Relaxed structures: Cmcm ScGe(111) on Pnma NiGe(101)

3 cells of ScGe(111) on 3 of NiGe(101), with [3-1-2] along [1-1-1]; the film is strained by −1.5% and −4.8% in the plane and +1.5% along its normal. The learned potential PET-MAD placed the film on the substrate, for up to three pairs of terminations. DFT then relaxed up to 6 Å on each side of the interface, with the rest of the substrate held and the rest of the film rigid, and the same atoms of each slab alone.

The interface (66 Ge, 36 Ni and 30 Sc atoms), relaxed in r2SCAN+rVV10:
132
Lattice="3.4257 7.8502 0 -10.2771 0 0 0 0 38.4" pbc="T T F"
Ge -7.71 1.438 7.387
Ge -4.284 1.438 7.387
Ge -0.858 1.438 7.387
Ni -7.707 3.746 7.522
Ni -4.281 3.746 7.522
Ni -0.855 3.746 7.522
Ni -5.999 7.663 7.573
Ni -2.574 7.663 7.573
Ni 0.852 7.663 7.573
Ge -4.285 6.05 8.018
Ge -0.859 6.05 8.018
Ge 2.567 6.05 8.018
Ge -5.992 3.99 9.008
Ge -2.567 3.99 9.008
Ge 0.859 3.99 9.008
Ge -9.419 0.804 9.653
Ge -5.993 0.804 9.653
Ge -2.568 0.804 9.653
Ni -7.706 2.419 9.803
Ni -4.28 2.419 9.803
Ni -0.855 2.419 9.803
Ni -5.997 6.31 9.819
Ni -2.571 6.31 9.819
Ni 0.855 6.31 9.819
Ni -7.709 0.187 11.272
Ni -4.283 0.187 11.272
Ni -0.857 0.187 11.272
Ni -5.995 4.065 11.333
Ni -2.57 4.065 11.333
Ni 0.856 4.065 11.333
Ge -7.709 5.719 11.383
Ge -4.283 5.719 11.383
Ge -0.857 5.719 11.383
Ge -7.709 2.523 12.096
Ge -4.284 2.523 12.096
Ge -0.858 2.523 12.096
Ge -9.423 0.438 12.889
Ge -5.989 0.43 12.907
Ge -2.577 0.449 12.881
Ge -5.987 5.085 13.576
Ge -2.559 5.116 13.568
Ge 0.846 5.082 13.57
Ni -5.978 2.772 13.748
Ni -2.569 2.795 13.714
Ni 0.837 2.772 13.723
Ni 2.552 6.734 13.654
Ni -4.292 6.754 13.672
Ni -0.838 6.75 13.726
Ni -9.427 0.507 15.19
Ni -5.996 0.527 15.219
Ni -2.585 0.485 15.176
Ni -4.232 4.442 15.16
Ni -7.706 4.499 15.167
Ni -0.87 4.456 15.155
Ge -4.241 2.144 15.337
Ge -0.875 2.132 15.325
Ge -7.736 2.17 15.288
Ge -4.361 6.789 15.991
Ge 2.517 6.806 15.951
Ge -0.781 6.794 16.096
Ge -5.9 4.716 16.877
Ge -2.561 4.75 16.869
Ge 0.801 4.757 16.913
Ge -6.021 1.555 17.371
Ni -7.74 3.283 17.436
Ge -2.546 1.445 17.477
Ge -9.33 1.533 17.508
Ni -0.836 3.176 17.467
Ni -6.121 7.034 17.543
Ni -2.629 7.056 17.453
Ni -4.229 3.122 17.621
Ni 1.018 6.964 17.797
Ge -7.351 5.547 19.084
Sc -1.693 5.612 19.449
Ge -6.211 0.233 19.535
Sc -0.618 0.473 19.548
Ge -1.589 2.923 19.597
Sc -6.305 3.043 19.61
Sc 0.927 3.642 19.925
Sc -4.845 6.283 20.007
Sc -3.705 1.046 20.056
Ge -3.824 3.803 20.134
Ge 0.757 6.382 20.213
Ge -8.376 1.154 20.319
Ge -1.637 0.053 22.051
Ge -7.361 2.689 22.083
Ge -2.783 5.312 22.051
Sc -7.464 5.411 22.059
Sc -6.315 0.169 22.213
Sc -1.762 2.793 22.204
Sc -9.44 0.753 22.846
Sc -4.854 3.39 22.801
Sc -0.292 5.996 22.805
Ge -3.846 0.871 22.917
Ge 0.72 3.497 22.909
Ge -5.003 6.097 22.898
Ge -2.774 2.413 24.725
Ge 1.793 5.03 24.725
Ge -3.916 7.646 24.725
Sc -7.49 2.509 24.844
Sc -2.922 5.126 24.844
Sc 1.645 7.743 24.844
Sc -4.87 0.451 25.495
Sc -0.302 3.067 25.495
Sc -6.012 5.684 25.495
Ge -9.584 0.546 25.616
Ge -5.016 3.162 25.616
Ge -0.449 5.779 25.616
Ge -8.494 2.072 27.398
Ge -3.926 4.689 27.398
Ge 0.641 7.305 27.398
Sc -2.933 2.173 27.53
Sc 1.634 4.79 27.53
Sc -4.075 7.407 27.53
Sc -0.313 0.124 28.181
Sc -6.023 2.741 28.181
Sc -1.455 5.357 28.181
Ge -5.013 0.236 28.251
Ge -0.445 2.853 28.251
Ge -6.155 5.47 28.251
Ge -4.021 1.717 30.222
Sc -8.615 1.828 30.157
Ge 0.546 4.334 30.222
Sc -4.047 4.444 30.157
Ge -5.163 6.951 30.222
Sc 0.52 7.061 30.157
Sc -1.472 2.464 30.751
Sc -7.181 5.081 30.751
Sc -2.614 7.698 30.751
Ge -0.432 0.021 31.061
Ge -6.142 2.638 31.061
Ge -1.574 5.255 31.061

The strained slab of Cmcm ScGe(111) alone (30 Ge and 30 Sc atoms), relaxed in r2SCAN+rVV10:
60
Lattice="3.4257 7.8502 0 -10.2771 0 0 0 0 25.6" pbc="T T F"
Ge -6.241 0.243 6.859
Ge -1.674 2.86 6.859
Ge -7.383 5.477 6.859
Sc -0.636 0.409 7.197
Sc -6.346 3.026 7.197
Sc -1.778 5.642 7.197
Ge -8.364 1.185 7.678
Ge -3.797 3.801 7.678
Ge 0.771 6.418 7.678
Sc -3.753 1.07 7.824
Sc 0.815 3.687 7.824
Sc -4.895 6.304 7.824
Ge -1.625 0.054 9.703
Ge -7.334 2.67 9.703
Ge -2.767 5.287 9.703
Sc -6.335 0.169 9.762
Sc -1.767 2.786 9.762
Sc -7.477 5.403 9.762
Sc -9.413 0.742 10.422
Sc -4.845 3.359 10.422
Sc -0.278 5.976 10.422
Ge -3.86 0.845 10.567
Ge 0.707 3.462 10.567
Ge -5.002 6.078 10.567
Ge -2.776 2.398 12.356
Ge 1.792 5.015 12.356
Ge -3.917 7.631 12.356
Sc -7.491 2.494 12.475
Sc -2.924 5.111 12.475
Sc 1.644 7.728 12.475
Sc -4.871 0.436 13.126
Sc -0.304 3.053 13.126
Sc -6.013 5.669 13.126
Ge -9.585 0.531 13.246
Ge -5.018 3.147 13.246
Ge -0.45 5.764 13.246
Ge -8.495 2.057 15.029
Ge -3.928 4.673 15.029
Ge 0.64 7.29 15.029
Sc -2.935 2.158 15.161
Sc 1.633 4.775 15.161
Sc -4.077 7.392 15.161
Sc -0.315 0.109 15.812
Sc -6.024 2.726 15.812
Sc -1.457 5.343 15.812
Ge -5.014 0.221 15.882
Ge -0.447 2.838 15.882
Ge -6.156 5.455 15.882
Sc -8.616 1.813 17.788
Sc -4.049 4.429 17.788
Sc 0.519 7.046 17.788
Ge -4.023 1.702 17.852
Ge 0.545 4.319 17.852
Ge -5.165 6.936 17.852
Sc -1.473 2.449 18.382
Sc -7.183 5.066 18.382
Sc -2.615 7.683 18.382
Ge -0.434 0.006 18.692
Ge -6.143 2.623 18.692
Ge -1.576 5.24 18.692

The interface (66 Ge, 36 Ni and 30 Sc atoms), relaxed in r2SCAN+rVV10:
132
Lattice="3.4257 7.8502 0 -10.2771 0 0 0 0 38.4" pbc="T T F"
Ge -5.997 4.12 7.172
Ge -2.571 4.12 7.172
Ge 0.855 4.12 7.172
Ge -9.418 0.811 7.761
Ge -5.993 0.811 7.761
Ge -2.567 0.811 7.761
Ni -7.706 2.486 7.917
Ni -4.28 2.486 7.917
Ni -0.855 2.486 7.917
Ni -5.995 6.335 8.088
Ni -2.569 6.335 8.088
Ni 0.857 6.335 8.088
Ni -7.708 0.154 9.373
Ni -4.282 0.154 9.373
Ni -0.856 0.154 9.373
Ni -5.996 3.997 9.511
Ni -2.57 3.997 9.511
Ni 0.855 3.997 9.511
Ge -7.709 5.662 9.511
Ge -4.283 5.662 9.511
Ge -0.857 5.662 9.511
Ge -7.709 2.457 10.211
Ge -4.283 2.457 10.211
Ge -0.858 2.457 10.211
Ge -9.42 0.367 11.026
Ge -5.994 0.367 11.026
Ge -2.568 0.367 11.026
Ge -5.993 5.027 11.72
Ge -2.567 5.027 11.72
Ge 0.859 5.027 11.72
Ni -4.279 6.677 11.796
Ni -0.853 6.677 11.796
Ni 2.573 6.677 11.796
Ni -5.995 2.706 11.858
Ni -2.569 2.706 11.858
Ni 0.856 2.706 11.858
Ni -9.411 0.433 13.322
Ni -5.979 0.431 13.335
Ni -7.665 4.409 13.293
Ni -4.27 4.405 13.337
Ni -0.896 4.421 13.33
Ni -2.563 0.432 13.357
Ge -7.68 2.083 13.416
Ge -0.869 2.089 13.418
Ge -4.275 2.084 13.476
Ge -4.222 6.741 14.127
Ge 2.594 6.746 14.116
Ge -0.902 6.757 14.147
Ge 0.881 4.69 14.862
Ge -5.964 4.702 14.989
Ge -2.595 4.681 15.033
Ge -9.423 1.493 15.493
Ni -7.633 3.114 15.572
Ni -0.849 3.138 15.617
Ge -6.001 1.403 15.709
Ge -2.503 1.463 15.718
Ni -4.293 3.074 15.7
Ni -5.923 7.012 15.725
Ni 0.849 7.016 15.704
Ni -2.601 6.946 15.933
Ni -7.855 0.783 17.089
Ni 1.09 4.948 17.134
Ni -4.237 0.89 17.201
Ni -0.652 1.127 17.28
Ge 2.669 6.625 17.282
Ni -6.142 4.613 17.376
Ni -2.543 4.7 17.393
Ge -4.462 6.317 17.541
Ge -0.761 6.445 17.5
Ge -8.07 2.982 17.802
Ge -0.443 3.432 17.899
Ge -4.304 3.093 17.999
Sc -6.468 0.148 19.412
Ge -0.979 0.176 19.464
Ge -2.111 5.454 19.615
Sc -2.099 2.648 19.729
Ge -6.634 2.905 19.753
Sc -7.758 5.291 19.753
Sc -9.217 2.079 20.185
Sc -4.619 4.758 20.221
Sc -0.055 7.301 20.313
Ge -5.625 7.224 20.362
Ge -4.511 1.927 20.487
Ge 0.032 4.582 20.55
Ge -5.583 0.4 22.249
Sc -0.858 0.321 22.32
Ge -0.992 3.027 22.26
Ge -6.692 5.686 22.262
Sc -6.56 2.951 22.41
Sc -2.016 5.537 22.367
Sc -3.477 2.355 23.046
Sc -4.625 7.589 23.014
Ge -9.052 2.243 23.112
Ge -4.485 4.875 23.116
Sc 1.108 4.977 23.064
Ge 0.081 7.498 23.118
Ge 0.142 0.698 24.933
Ge -5.567 3.315 24.933
Ge -1 5.932 24.933
Sc -5.419 0.602 25.053
Sc -0.852 3.219 25.053
Sc -6.561 5.836 25.053
Sc -2.33 0.044 25.703
Sc -8.039 2.66 25.703
Sc -3.472 5.277 25.703
Ge -3.325 2.566 25.824
Ge 1.243 5.182 25.824
Ge -4.467 7.799 25.824
Ge -4.415 1.039 27.607
Ge 0.153 3.656 27.607
Ge -5.557 6.273 27.607
Sc 0.301 0.938 27.738
Sc -5.408 3.555 27.738
Sc -0.84 6.171 27.738
Sc -6.886 0.37 28.39
Sc -2.318 2.987 28.39
Sc 2.249 5.604 28.39
Ge -2.186 0.258 28.46
Ge -7.896 2.875 28.46
Ge -3.328 5.491 28.46
Sc -4.294 1.283 30.366
Ge -8.888 1.394 30.43
Sc 0.274 3.9 30.366
Ge -4.32 4.011 30.43
Sc -5.436 6.517 30.366
Ge 0.248 6.628 30.43
Sc -1.16 0.647 30.959
Sc -6.869 3.264 30.959
Sc -2.302 5.88 30.959
Ge -6.767 0.473 31.27
Ge -2.199 3.09 31.27
Ge 2.368 5.707 31.27
